Relaxed structures from a DFT study of an adlayer of C2H5 on Al-terminated RuAl(100)

They can include metastable forms and reference structures, such as a clean host or a free molecule. Learned potentials proposed many of the starting structures, and made any amorphous part.

A slab (Al48C8H20Ru36), relaxed in rev-vdW-DF2 with the first 48 atoms held:
112
Lattice="10.7907 0 0 -4.1503 9.9606 0 0 0 27.5" pbc="T T F"
Al 0 0 6
Al 4.15 0.83 6
Al 8.3 1.66 6
Al 1.66 2.49 6
Al 5.81 3.32 6
Al -0.83 4.15 6
Al 3.32 4.98 6
Al 7.471 5.81 6
Al 0.83 6.64 6
Al 4.98 7.471 6
Al -1.66 8.3 6
Al 2.49 9.131 6
Ru 2.075 0.415 7.496
Ru 6.225 1.245 7.496
Ru -0.415 2.075 7.496
Ru 3.735 2.905 7.496
Ru 7.886 3.735 7.496
Ru 1.245 4.565 7.496
Ru 5.395 5.395 7.496
Ru -1.245 6.225 7.496
Ru 2.905 7.056 7.496
Ru 7.055 7.886 7.496
Ru 0.415 8.716 7.496
Ru 4.565 9.546 7.496
Al 0 0 8.993
Al 4.15 0.83 8.993
Al 8.3 1.66 8.993
Al 1.66 2.49 8.993
Al 5.81 3.32 8.993
Al -0.83 4.15 8.993
Al 3.32 4.98 8.993
Al 7.471 5.81 8.993
Al 0.83 6.64 8.993
Al 4.98 7.471 8.993
Al -1.66 8.3 8.993
Al 2.49 9.131 8.993
Ru 2.075 0.415 10.489
Ru 6.225 1.245 10.489
Ru -0.415 2.075 10.489
Ru 3.735 2.905 10.489
Ru 7.886 3.735 10.489
Ru 1.245 4.565 10.489
Ru 5.395 5.395 10.489
Ru -1.245 6.225 10.489
Ru 2.905 7.056 10.489
Ru 7.055 7.886 10.489
Ru 0.415 8.716 10.489
Ru 4.565 9.546 10.489
Al 10.779 0.008 11.993
Al 4.14 0.833 11.975
Al 8.301 1.663 11.981
Al 1.669 2.488 11.976
Al 5.822 3.312 11.994
Al -0.839 4.136 11.993
Al 3.311 4.987 11.975
Al 7.464 5.819 11.976
Al 0.83 6.64 11.968
Al 4.986 7.461 11.975
Al -1.65 8.294 11.973
Al 2.5 9.142 11.991
Ru 2.042 0.398 13.524
Ru 6.213 1.239 13.529
Ru -0.402 2.079 13.534
Ru 3.766 2.922 13.525
Ru 7.881 3.749 13.532
Ru 1.213 4.557 13.519
Ru 5.394 5.359 13.529
Ru -1.239 6.193 13.513
Ru 2.898 7.085 13.516
Ru 7.059 7.92 13.525
Ru 0.449 8.726 13.516
Ru 4.568 9.536 13.527
Al 8.3 1.662 14.749
Al 4.124 0.828 14.779
Al 1.685 2.49 14.782
Al 3.29 5 14.776
Al 7.467 5.833 14.783
Al 0.827 6.641 14.781
Al 4.986 7.45 14.769
Al -1.628 8.281 14.769
Al 10.754 0.018 15.082
Al 5.843 3.294 15.081
Al -0.853 4.124 15.078
Al 2.514 9.155 15.076
C -0.04 0.096 17.098
C 5.808 3.155 17.097
C -0.957 4.188 17.096
C 2.532 9.018 17.093
H 4.625 1.302 17.186
H 7.955 5.322 17.233
H 1.184 1.908 17.294
H 1.35 7.175 17.285
H 9.787 0.534 17.42
H 6.781 2.742 17.427
H 9.442 3.213 17.445
H 3.506 8.575 17.38
H 6.687 0.074 17.529
H 2.087 0.397 17.531
H 3.688 2.778 17.5
H 5.758 4.171 17.532
H 0.067 4.257 17.51
H -1.375 6.308 17.47
H 0.413 8.663 17.537
H 6.6 9.023 17.496
C 1.114 0.882 17.72
C 4.672 2.308 17.667
C -1.813 5.316 17.674
C 1.4 8.201 17.716
H 4.764 2.107 18.749
H 1.019 1.019 18.811
H -1.965 5.24 18.765
H 1.503 8.061 18.806

A slab (Al48C8H20Ru36), relaxed in rev-vdW-DF2 with the first 48 atoms held:
112
Lattice="10.7907 0 0 -4.1503 9.9606 0 0 0 27.5" pbc="T T F"
Al 0 0 6
Al 4.15 0.83 6
Al 8.3 1.66 6
Al 1.66 2.49 6
Al 5.81 3.32 6
Al -0.83 4.15 6
Al 3.32 4.98 6
Al 7.471 5.81 6
Al 0.83 6.64 6
Al 4.98 7.471 6
Al -1.66 8.3 6
Al 2.49 9.131 6
Ru 2.075 0.415 7.496
Ru 6.225 1.245 7.496
Ru -0.415 2.075 7.496
Ru 3.735 2.905 7.496
Ru 7.886 3.735 7.496
Ru 1.245 4.565 7.496
Ru 5.395 5.395 7.496
Ru -1.245 6.225 7.496
Ru 2.905 7.056 7.496
Ru 7.055 7.886 7.496
Ru 0.415 8.716 7.496
Ru 4.565 9.546 7.496
Al 0 0 8.993
Al 4.15 0.83 8.993
Al 8.3 1.66 8.993
Al 1.66 2.49 8.993
Al 5.81 3.32 8.993
Al -0.83 4.15 8.993
Al 3.32 4.98 8.993
Al 7.471 5.81 8.993
Al 0.83 6.64 8.993
Al 4.98 7.471 8.993
Al -1.66 8.3 8.993
Al 2.49 9.131 8.993
Ru 2.075 0.415 10.489
Ru 6.225 1.245 10.489
Ru -0.415 2.075 10.489
Ru 3.735 2.905 10.489
Ru 7.886 3.735 10.489
Ru 1.245 4.565 10.489
Ru 5.395 5.395 10.489
Ru -1.245 6.225 10.489
Ru 2.905 7.056 10.489
Ru 7.055 7.886 10.489
Ru 0.415 8.716 10.489
Ru 4.565 9.546 10.489
Al 10.776 0.009 11.994
Al 4.142 0.832 11.975
Al 8.301 1.656 11.983
Al 1.67 2.489 11.976
Al 5.821 3.314 11.993
Al -0.838 4.139 11.991
Al 3.309 4.986 11.976
Al 7.464 5.817 11.974
Al 0.832 6.638 11.968
Al 4.985 7.463 11.976
Al -1.651 8.294 11.972
Al 2.502 9.145 11.994
Ru 2.044 0.398 13.521
Ru 6.213 1.246 13.532
Ru -0.403 2.082 13.53
Ru 3.768 2.92 13.526
Ru 7.884 3.742 13.528
Ru 1.213 4.556 13.521
Ru 5.39 5.362 13.524
Ru -1.239 6.195 13.513
Ru 2.9 7.087 13.521
Ru 7.058 7.923 13.525
Ru 0.448 8.722 13.51
Ru 4.568 9.533 13.539
Al 4.124 0.827 14.776
Al 8.301 1.661 14.756
Al 1.686 2.491 14.78
Al 3.289 4.998 14.779
Al 7.464 5.831 14.763
Al 0.829 6.641 14.781
Al 4.987 7.447 14.78
Al -1.626 8.282 14.769
Al 10.761 0.027 15.08
Al 5.841 3.306 15.083
Al -0.852 4.128 15.078
Al 2.505 9.16 15.076
C 0.01 0.159 17.096
C 5.802 3.441 17.098
C -0.86 4.279 17.094
C 2.407 9.239 17.093
H 4.775 0.558 17.22
H 1.199 2.005 17.198
H 4.013 4.702 17.279
H 0.356 6.103 17.259
H 7.3 0.024 17.437
H 9.831 0.579 17.427
H 6.535 4.218 17.389
H -1.825 4.737 17.384
H 2.134 0.523 17.497
H 6.189 2.502 17.537
H 3.702 2.971 17.531
H -0.876 3.265 17.536
H 1.266 4.604 17.537
H 2.749 8.273 17.511
H 0.294 8.791 17.471
H 6.688 9.099 17.524
C 1.152 0.995 17.671
C 4.442 3.77 17.714
C 0.287 5.084 17.706
C 1.035 9.586 17.671
H 1.063 1.186 18.755
H 4.479 3.94 18.804
H 0.182 5.245 18.793
H 1.042 9.764 18.76

A slab (Al48C8H20Ru36), relaxed in rev-vdW-DF2 with the first 48 atoms held:
112
Lattice="10.7907 0 0 -4.1503 9.9606 0 0 0 27.5" pbc="T T F"
Al 0 0 6
Al 4.15 0.83 6
Al 8.3 1.66 6
Al 1.66 2.49 6
Al 5.81 3.32 6
Al -0.83 4.15 6
Al 3.32 4.98 6
Al 7.471 5.81 6
Al 0.83 6.64 6
Al 4.98 7.471 6
Al -1.66 8.3 6
Al 2.49 9.131 6
Ru 2.075 0.415 7.496
Ru 6.225 1.245 7.496
Ru -0.415 2.075 7.496
Ru 3.735 2.905 7.496
Ru 7.886 3.735 7.496
Ru 1.245 4.565 7.496
Ru 5.395 5.395 7.496
Ru -1.245 6.225 7.496
Ru 2.905 7.056 7.496
Ru 7.055 7.886 7.496
Ru 0.415 8.716 7.496
Ru 4.565 9.546 7.496
Al 0 0 8.993
Al 4.15 0.83 8.993
Al 8.3 1.66 8.993
Al 1.66 2.49 8.993
Al 5.81 3.32 8.993
Al -0.83 4.15 8.993
Al 3.32 4.98 8.993
Al 7.471 5.81 8.993
Al 0.83 6.64 8.993
Al 4.98 7.471 8.993
Al -1.66 8.3 8.993
Al 2.49 9.131 8.993
Ru 2.075 0.415 10.489
Ru 6.225 1.245 10.489
Ru -0.415 2.075 10.489
Ru 3.735 2.905 10.489
Ru 7.886 3.735 10.489
Ru 1.245 4.565 10.489
Ru 5.395 5.395 10.489
Ru -1.245 6.225 10.489
Ru 2.905 7.056 10.489
Ru 7.055 7.886 10.489
Ru 0.415 8.716 10.489
Ru 4.565 9.546 10.489
Al 4.155 0.822 11.977
Al 8.309 1.653 11.973
Al 1.671 2.504 11.995
Al 5.797 3.328 11.993
Al -0.838 4.151 11.974
Al 3.321 4.977 11.982
Al 7.48 5.809 11.974
Al 0.841 6.634 11.992
Al 4.971 7.459 11.992
Al -1.671 8.308 11.974
Al 2.484 9.138 11.975
Al -4.15 9.959 11.969
Ru 2.069 0.447 13.518
Ru 6.227 1.282 13.528
Ru -0.382 2.082 13.516
Ru 3.741 2.892 13.535
Ru 7.854 3.718 13.519
Ru 1.234 4.565 13.531
Ru 5.408 5.402 13.529
Ru -1.214 6.242 13.521
Ru 2.902 7.062 13.53
Ru 7.024 7.876 13.519
Ru 0.41 8.682 13.525
Ru 4.572 9.516 13.516
Al 4.155 0.806 14.785
Al 8.332 1.641 14.774
Al -0.855 4.15 14.769
Al 3.323 4.98 14.755
Al 7.497 5.812 14.777
Al -1.692 8.321 14.777
Al 2.482 9.151 14.765
Al -4.148 9.959 14.783
Al 1.683 2.521 15.076
Al 5.781 3.348 15.081
Al 0.856 6.625 15.083
Al 4.958 7.448 15.077
C 1.778 2.506 17.093
C 5.836 3.492 17.097
C 0.784 6.725 17.098
C 4.945 7.598 17.093
H 6.995 5.359 17.181
H -0.909 8.119 17.241
H 3.597 1.285 17.269
H 6.123 9.445 17.262
H 2.221 3.469 17.413
H 4.863 3.9 17.434
H 1.573 7.427 17.429
H 3.972 8.039 17.382
H 2.089 0.38 17.523
H 0.751 2.505 17.504
H 5.895 2.477 17.533
H 7.957 3.894 17.477
H 1.069 5.743 17.519
H -1.352 6.414 17.485
H 4.946 6.584 17.536
H 7.065 7.963 17.53
C 2.575 1.353 17.705
C 6.969 4.351 17.657
C -0.561 7.157 17.683
C 6.077 8.423 17.705
H 6.886 4.545 18.741
H 2.723 1.449 18.794
H -0.536 7.327 18.773
H 5.975 8.577 18.793

A slab (Al48C8H20Ru36), relaxed in rev-vdW-DF2 with the first 48 atoms held:
112
Lattice="10.7907 0 0 -4.1503 9.9606 0 0 0 27.5" pbc="T T F"
Al 0 0 6
Al 4.15 0.83 6
Al 8.3 1.66 6
Al 1.66 2.49 6
Al 5.81 3.32 6
Al -0.83 4.15 6
Al 3.32 4.98 6
Al 7.471 5.81 6
Al 0.83 6.64 6
Al 4.98 7.471 6
Al -1.66 8.3 6
Al 2.49 9.131 6
Ru 2.075 0.415 7.496
Ru 6.225 1.245 7.496
Ru -0.415 2.075 7.496
Ru 3.735 2.905 7.496
Ru 7.886 3.735 7.496
Ru 1.245 4.565 7.496
Ru 5.395 5.395 7.496
Ru -1.245 6.225 7.496
Ru 2.905 7.056 7.496
Ru 7.055 7.886 7.496
Ru 0.415 8.716 7.496
Ru 4.565 9.546 7.496
Al 0 0 8.993
Al 4.15 0.83 8.993
Al 8.3 1.66 8.993
Al 1.66 2.49 8.993
Al 5.81 3.32 8.993
Al -0.83 4.15 8.993
Al 3.32 4.98 8.993
Al 7.471 5.81 8.993
Al 0.83 6.64 8.993
Al 4.98 7.471 8.993
Al -1.66 8.3 8.993
Al 2.49 9.131 8.993
Ru 2.075 0.415 10.489
Ru 6.225 1.245 10.489
Ru -0.415 2.075 10.489
Ru 3.735 2.905 10.489
Ru 7.886 3.735 10.489
Ru 1.245 4.565 10.489
Ru 5.395 5.395 10.489
Ru -1.245 6.225 10.489
Ru 2.905 7.056 10.489
Ru 7.055 7.886 10.489
Ru 0.415 8.716 10.489
Ru 4.565 9.546 10.489
Al 4.141 0.819 11.993
Al 8.29 1.668 11.975
Al 1.655 2.498 11.975
Al 5.812 3.318 11.969
Al -0.825 4.141 11.977
Al 3.328 4.973 11.973
Al 7.482 5.823 11.993
Al 0.817 6.649 11.993
Al 4.972 7.473 11.973
Al -1.658 8.298 11.982
Al 2.499 9.129 11.975
Al -4.141 9.954 11.992
Ru 2.07 0.422 13.529
Ru 6.193 1.236 13.52
Ru -0.418 2.04 13.527
Ru 3.742 2.875 13.515
Ru 7.88 3.767 13.52
Ru 1.246 4.603 13.529
Ru 5.428 5.402 13.514
Ru -1.238 6.212 13.535
Ru 2.873 7.038 13.519
Ru 7.047 7.884 13.527
Ru 0.428 8.722 13.531
Ru 4.594 9.564 13.524
Al 8.269 1.681 14.779
Al 1.653 2.511 14.768
Al 5.812 3.32 14.783
Al -0.825 4.126 14.785
Al 3.351 4.961 14.774
Al 4.956 7.47 14.764
Al -1.658 8.299 14.754
Al 2.517 9.132 14.781
Al 4.126 0.807 15.076
Al 7.49 5.842 15.075
Al 0.803 6.669 15.083
Al -4.126 9.935 15.083
C 4.096 0.954 17.093
C 7.572 5.826 17.093
C 0.869 6.818 17.099
C 6.542 9.914 17.098
H 2.023 8.691 17.174
H 8.791 1.038 17.268
H 5.274 2.799 17.276
H -1.362 4.667 17.268
H 3.119 1.397 17.371
H -2.814 6.803 17.422
H -0.104 7.219 17.442
H 6.163 8.917 17.395
H 0.921 0.018 17.524
H -0.566 2.05 17.54
H 7.953 3.707 17.51
H 0.939 5.804 17.537
H 6.542 5.785 17.496
H 2.99 7.231 17.477
H -0.06 9.901 17.535
H 6.21 1.315 17.553
C 9.812 1.041 17.713
C 5.221 1.778 17.718
C 8.403 4.696 17.701
C 1.999 7.685 17.655
H 1.916 7.885 18.737
H 9.664 0.929 18.801
H 5.108 1.93 18.805
H 8.546 4.788 18.792

A slab (Al48C10H25Ru36), relaxed in rev-vdW-DF2 with the first 48 atoms held:
119
Lattice="10.7907 0 0 -4.1503 9.9606 0 0 0 27.5" pbc="T T F"
Al 0 0 6
Al 4.15 0.83 6
Al 8.3 1.66 6
Al 1.66 2.49 6
Al 5.81 3.32 6
Al -0.83 4.15 6
Al 3.32 4.98 6
Al 7.471 5.81 6
Al 0.83 6.64 6
Al 4.98 7.471 6
Al -1.66 8.3 6
Al 2.49 9.131 6
Ru 2.075 0.415 7.496
Ru 6.225 1.245 7.496
Ru -0.415 2.075 7.496
Ru 3.735 2.905 7.496
Ru 7.886 3.735 7.496
Ru 1.245 4.565 7.496
Ru 5.395 5.395 7.496
Ru -1.245 6.225 7.496
Ru 2.905 7.056 7.496
Ru 7.055 7.886 7.496
Ru 0.415 8.716 7.496
Ru 4.565 9.546 7.496
Al 0 0 8.993
Al 4.15 0.83 8.993
Al 8.3 1.66 8.993
Al 1.66 2.49 8.993
Al 5.81 3.32 8.993
Al -0.83 4.15 8.993
Al 3.32 4.98 8.993
Al 7.471 5.81 8.993
Al 0.83 6.64 8.993
Al 4.98 7.471 8.993
Al -1.66 8.3 8.993
Al 2.49 9.131 8.993
Ru 2.075 0.415 10.489
Ru 6.225 1.245 10.489
Ru -0.415 2.075 10.489
Ru 3.735 2.905 10.489
Ru 7.886 3.735 10.489
Ru 1.245 4.565 10.489
Ru 5.395 5.395 10.489
Ru -1.245 6.225 10.489
Ru 2.905 7.056 10.489
Ru 7.055 7.886 10.489
Ru 0.415 8.716 10.489
Ru 4.565 9.546 10.489
Al 4.152 0.816 11.974
Al 8.317 1.644 11.98
Al 1.666 2.498 11.987
Al 5.804 3.323 11.986
Al -0.842 4.149 11.971
Al 3.316 5.001 11.982
Al 7.48 5.808 11.97
Al 0.85 6.636 11.994
Al 4.968 7.458 11.996
Al -1.661 8.312 11.974
Al 2.486 9.138 11.996
Al 6.625 9.96 11.976
Ru 2.058 0.445 13.516
Ru 6.235 1.263 13.505
Ru -0.381 2.086 13.522
Ru 3.74 2.908 13.507
Ru 7.853 3.712 13.52
Ru 1.232 4.562 13.514
Ru 5.408 5.389 13.512
Ru -1.213 6.243 13.508
Ru 7.028 7.879 13.509
Ru 0.442 8.675 13.538
Ru 2.898 7.111 13.57
Ru 4.539 9.491 13.552
Al 4.158 0.813 14.74
Al 3.314 5.003 14.736
Al 8.329 1.637 14.777
Al -0.856 4.151 14.777
Al 7.497 5.807 14.763
Al -1.671 8.322 14.764
Al 6.617 9.957 14.782
Al 1.697 2.527 15.064
Al 5.777 3.313 15.066
Al 0.852 6.608 15.083
Al 4.979 7.424 15.1
Al 2.466 9.186 15.085
H 7.775 1.427 16.981
H -0.355 4.477 17.037
C 1.803 2.489 17.079
C 5.725 3.403 17.082
C 0.72 6.404 17.092
C 5.069 7.204 17.106
C 2.399 9.561 17.076
H 5.57 0.077 17.286
H 2.779 2.039 17.346
H 7.094 5.105 17.266
H 4.966 6.119 17.29
H 0.617 0.686 17.401
H 4.787 3.918 17.361
H -1.379 5.883 17.417
H 7.249 7.334 17.404
H 5.623 2.385 17.499
H 1.851 3.526 17.46
H 1.705 6.067 17.468
H 0.556 7.399 17.542
H 4.499 9.944 17.545
C 7.674 0.491 17.588
H -0.307 2.184 17.604
H 7.85 3.546 17.608
C -0.375 5.459 17.575
H 4.167 7.654 17.552
H 2.39 8.619 17.646
C 6.912 4.113 17.729
C 0.682 1.725 17.78
C 6.309 7.725 17.837
H 6.383 8.823 17.778
H 7.528 0.858 18.62
H -0.295 5.185 18.642
H 6.778 4.306 18.808
H 0.817 1.646 18.873
H 6.319 7.462 18.909

A slab (Al48C10H25Ru36), relaxed in rev-vdW-DF2 with the first 48 atoms held:
119
Lattice="10.7907 0 0 -4.1503 9.9606 0 0 0 27.5" pbc="T T F"
Al 0 0 6
Al 4.15 0.83 6
Al 8.3 1.66 6
Al 1.66 2.49 6
Al 5.81 3.32 6
Al -0.83 4.15 6
Al 3.32 4.98 6
Al 7.471 5.81 6
Al 0.83 6.64 6
Al 4.98 7.471 6
Al -1.66 8.3 6
Al 2.49 9.131 6
Ru 2.075 0.415 7.496
Ru 6.225 1.245 7.496
Ru -0.415 2.075 7.496
Ru 3.735 2.905 7.496
Ru 7.886 3.735 7.496
Ru 1.245 4.565 7.496
Ru 5.395 5.395 7.496
Ru -1.245 6.225 7.496
Ru 2.905 7.056 7.496
Ru 7.055 7.886 7.496
Ru 0.415 8.716 7.496
Ru 4.565 9.546 7.496
Al 0 0 8.993
Al 4.15 0.83 8.993
Al 8.3 1.66 8.993
Al 1.66 2.49 8.993
Al 5.81 3.32 8.993
Al -0.83 4.15 8.993
Al 3.32 4.98 8.993
Al 7.471 5.81 8.993
Al 0.83 6.64 8.993
Al 4.98 7.471 8.993
Al -1.66 8.3 8.993
Al 2.49 9.131 8.993
Ru 2.075 0.415 10.489
Ru 6.225 1.245 10.489
Ru -0.415 2.075 10.489
Ru 3.735 2.905 10.489
Ru 7.886 3.735 10.489
Ru 1.245 4.565 10.489
Ru 5.395 5.395 10.489
Ru -1.245 6.225 10.489
Ru 2.905 7.056 10.489
Ru 7.055 7.886 10.489
Ru 0.415 8.716 10.489
Ru 4.565 9.546 10.489
Al 0.004 0.011 11.971
Al 4.146 0.838 11.998
Al 8.284 1.659 11.971
Al 1.665 2.478 11.976
Al 5.823 3.304 11.978
Al -0.823 4.163 11.987
Al 3.31 4.983 11.99
Al 7.461 5.811 11.971
Al 0.824 6.658 11.986
Al 4.991 7.464 11.968
Al -1.637 8.295 11.998
Al 2.475 9.119 11.994
Ru 2.106 0.378 13.542
Ru 6.2 1.192 13.548
Ru -0.43 2.105 13.504
Ru 3.742 2.926 13.512
Ru 7.915 3.745 13.514
Ru 1.246 4.563 13.521
Ru 5.364 5.372 13.518
Ru -1.258 6.22 13.524
Ru 2.916 7.053 13.512
Ru 7.089 7.903 13.508
Ru 4.543 9.538 13.494
Ru 0.411 8.772 13.576
Al 0.825 6.662 14.743
Al 10.779 0.024 14.754
Al 8.281 1.654 14.766
Al 1.665 2.471 14.755
Al 5.838 3.297 14.777
Al 7.444 5.811 14.775
Al 5.006 7.469 14.758
Al 4.132 0.89 15.091
Al -0.811 4.173 15.067
Al 3.287 4.984 15.065
Al -1.636 8.271 15.086
Al 2.503 9.091 15.091
H 5.217 3.162 16.964
C 4.076 1.282 17.081
C -0.725 4.086 17.084
C 3.262 5.161 17.08
H 7.965 6.157 17.087
C -1.744 8.08 17.097
C 2.69 9.041 17.103
H 1.173 2.991 17.217
H 4.634 6.876 17.163
H 3.082 1.716 17.301
H 2.325 5.689 17.344
H 8.16 0.827 17.36
H -0.265 1.968 17.429
H 6.946 7.575 17.435
H 2.682 7.981 17.414
H 4.86 9.24 17.401
H 6.162 1.765 17.541
H 9.039 3.985 17.484
H -0.358 5.062 17.456
H -0.758 7.733 17.461
H -1.89 9.079 17.544
H 1.777 9.472 17.541
C 5.165 2.228 17.578
H 3.174 4.168 17.553
H 5.391 5.332 17.575
C -2.842 7.149 17.602
H 4.113 0.345 17.66
C 0.15 2.967 17.651
C 4.454 5.905 17.677
C 3.917 9.733 17.7
H 5.004 2.597 18.607
H 0.294 3.029 18.744
H 4.332 6.157 18.745
H -2.763 6.904 18.676
H 3.906 9.767 18.804

A slab (Al48C10H25Ru36), relaxed in rev-vdW-DF2 with the first 48 atoms held:
119
Lattice="10.7907 0 0 -4.1503 9.9606 0 0 0 27.5" pbc="T T F"
Al 0 0 6
Al 4.15 0.83 6
Al 8.3 1.66 6
Al 1.66 2.49 6
Al 5.81 3.32 6
Al -0.83 4.15 6
Al 3.32 4.98 6
Al 7.471 5.81 6
Al 0.83 6.64 6
Al 4.98 7.471 6
Al -1.66 8.3 6
Al 2.49 9.131 6
Ru 2.075 0.415 7.496
Ru 6.225 1.245 7.496
Ru -0.415 2.075 7.496
Ru 3.735 2.905 7.496
Ru 7.886 3.735 7.496
Ru 1.245 4.565 7.496
Ru 5.395 5.395 7.496
Ru -1.245 6.225 7.496
Ru 2.905 7.056 7.496
Ru 7.055 7.886 7.496
Ru 0.415 8.716 7.496
Ru 4.565 9.546 7.496
Al 0 0 8.993
Al 4.15 0.83 8.993
Al 8.3 1.66 8.993
Al 1.66 2.49 8.993
Al 5.81 3.32 8.993
Al -0.83 4.15 8.993
Al 3.32 4.98 8.993
Al 7.471 5.81 8.993
Al 0.83 6.64 8.993
Al 4.98 7.471 8.993
Al -1.66 8.3 8.993
Al 2.49 9.131 8.993
Ru 2.075 0.415 10.489
Ru 6.225 1.245 10.489
Ru -0.415 2.075 10.489
Ru 3.735 2.905 10.489
Ru 7.886 3.735 10.489
Ru 1.245 4.565 10.489
Ru 5.395 5.395 10.489
Ru -1.245 6.225 10.489
Ru 2.905 7.056 10.489
Ru 7.055 7.886 10.489
Ru 0.415 8.716 10.489
Ru 4.565 9.546 10.489
Al 10.776 0.008 11.992
Al 4.134 0.848 11.975
Al 8.305 1.662 11.976
Al 1.674 2.494 11.981
Al 5.821 3.31 11.991
Al -0.826 4.141 11.998
Al 3.31 4.991 11.995
Al 7.455 5.816 11.977
Al 0.83 6.637 11.972
Al 4.985 7.456 11.979
Al -1.652 8.293 11.968
Al 2.501 9.129 11.987
Ru 2.041 0.399 13.516
Ru 6.214 1.228 13.503
Ru -0.401 2.082 13.526
Ru 3.768 2.963 13.546
Ru 7.885 3.748 13.525
Ru 1.247 4.564 13.534
Ru 5.369 5.338 13.542
Ru -1.249 6.19 13.512
Ru 2.905 7.067 13.517
Ru 7.058 7.918 13.519
Ru 0.443 8.736 13.502
Ru 4.56 9.533 13.525
Al 8.297 1.659 14.738
Al 4.12 0.852 14.764
Al 1.689 2.493 14.779
Al 7.441 5.826 14.775
Al 0.827 6.649 14.76
Al 4.987 7.445 14.767
Al -1.63 8.282 14.76
Al 10.751 0.017 15.068
Al 5.848 3.27 15.078
Al -0.828 4.131 15.069
Al 3.302 5.026 15.089
Al 2.5 9.134 15.071
H 4.669 1.043 16.93
H 4.591 7.184 16.968
C 10.734 0.085 17.086
C 5.862 2.888 17.073
C -0.951 4.19 17.086
C 3.387 5.336 17.092
C 2.401 9.079 17.091
H 7.904 5.224 17.192
H 1.05 7.347 17.25
H 1.165 1.896 17.311
H 6.838 2.416 17.303
H 9.768 0.522 17.404
H -1.291 3.195 17.433
H 2.421 5.777 17.395
H 6.593 0.151 17.477
H 2.069 0.383 17.524
C 4.736 1.975 17.547
H 3.751 2.459 17.482
H 0.065 4.316 17.507
H 5.508 5.756 17.475
H -1.483 6.284 17.465
H 3.324 8.61 17.464
H 0.247 8.899 17.5
H 6.579 9.01 17.478
H 3.447 4.38 17.635
C 4.524 6.24 17.564
C 1.095 0.864 17.721
H 5.845 3.814 17.669
C -1.873 5.269 17.655
C 1.191 8.358 17.689
H 4.86 1.6 18.578
H 4.414 6.591 18.605
H -2.045 5.178 18.742
H 1 0.982 18.814
H 1.268 8.202 18.779

A slab (Al48C10H25Ru36), relaxed in rev-vdW-DF2 with the first 48 atoms held:
119
Lattice="10.7907 0 0 -4.1503 9.9606 0 0 0 27.5" pbc="T T F"
Al 0 0 6
Al 4.15 0.83 6
Al 8.3 1.66 6
Al 1.66 2.49 6
Al 5.81 3.32 6
Al -0.83 4.15 6
Al 3.32 4.98 6
Al 7.471 5.81 6
Al 0.83 6.64 6
Al 4.98 7.471 6
Al -1.66 8.3 6
Al 2.49 9.131 6
Ru 2.075 0.415 7.496
Ru 6.225 1.245 7.496
Ru -0.415 2.075 7.496
Ru 3.735 2.905 7.496
Ru 7.886 3.735 7.496
Ru 1.245 4.565 7.496
Ru 5.395 5.395 7.496
Ru -1.245 6.225 7.496
Ru 2.905 7.056 7.496
Ru 7.055 7.886 7.496
Ru 0.415 8.716 7.496
Ru 4.565 9.546 7.496
Al 0 0 8.993
Al 4.15 0.83 8.993
Al 8.3 1.66 8.993
Al 1.66 2.49 8.993
Al 5.81 3.32 8.993
Al -0.83 4.15 8.993
Al 3.32 4.98 8.993
Al 7.471 5.81 8.993
Al 0.83 6.64 8.993
Al 4.98 7.471 8.993
Al -1.66 8.3 8.993
Al 2.49 9.131 8.993
Ru 2.075 0.415 10.489
Ru 6.225 1.245 10.489
Ru -0.415 2.075 10.489
Ru 3.735 2.905 10.489
Ru 7.886 3.735 10.489
Ru 1.245 4.565 10.489
Ru 5.395 5.395 10.489
Ru -1.245 6.225 10.489
Ru 2.905 7.056 10.489
Ru 7.055 7.886 10.489
Ru 0.415 8.716 10.489
Ru 4.565 9.546 10.489
Al 4.146 0.84 11.998
Al 8.29 1.67 11.992
Al 1.646 2.487 11.981
Al 5.806 3.318 11.976
Al -0.814 4.132 11.975
Al 3.334 4.972 11.991
Al 7.46 5.812 11.987
Al 0.821 6.648 11.968
Al 4.975 7.485 11.979
Al -1.66 8.304 11.972
Al 2.506 9.125 11.977
Al -4.14 9.95 11.995
Ru 2.073 0.417 13.533
Ru 6.225 1.232 13.525
Ru -0.448 2.018 13.546
Ru 3.721 2.898 13.526
Ru 7.896 3.753 13.503
Ru 1.278 4.581 13.516
Ru 5.4 5.408 13.525
Ru -1.274 6.205 13.503
Ru 2.902 7.023 13.519
Ru 7.056 7.874 13.517
Ru 0.419 8.751 13.512
Ru 4.592 9.604 13.542
Al 5.814 3.321 14.739
Al 1.631 2.488 14.778
Al -0.8 4.128 14.764
Al 0.8 6.659 14.761
Al 4.973 7.496 14.767
Al -1.657 8.293 14.76
Al 2.519 9.115 14.775
Al 4.148 0.85 15.069
Al 8.262 1.71 15.078
Al 3.359 4.963 15.069
Al 7.459 5.807 15.072
Al -4.132 9.916 15.088
H -1.351 3.939 16.93
H 5.373 7.758 16.968
C 4.262 0.789 17.086
C 8.249 2.093 17.073
C 3.375 4.895 17.087
C 7.553 5.858 17.091
C 6.575 9.608 17.091
H 2.054 9.73 17.205
H 7.272 2.563 17.303
H 2.145 3.089 17.311
H -1.89 7.592 17.257
H 4.594 1.785 17.437
H 4.339 4.453 17.405
H -3.25 9.167 17.395
H 3.245 0.655 17.501
H -0.431 2.525 17.481
C 9.374 3.008 17.546
H 1.248 4.607 17.522
H 7.512 4.824 17.475
H 3.384 5.931 17.479
H -1.087 6.04 17.511
H 6.627 6.324 17.463
H 0.658 8.658 17.46
H 4.454 9.186 17.472
H -0.126 0.604 17.634
C 5.438 8.703 17.563
H 8.267 1.167 17.669
C 2.218 4.121 17.72
C -2.032 6.58 17.695
C 1.038 9.675 17.658
H 9.25 3.383 18.578
H 5.547 8.353 18.605
H 1.197 9.761 18.747
H 2.312 4.003 18.813
H -2.114 6.736 18.785
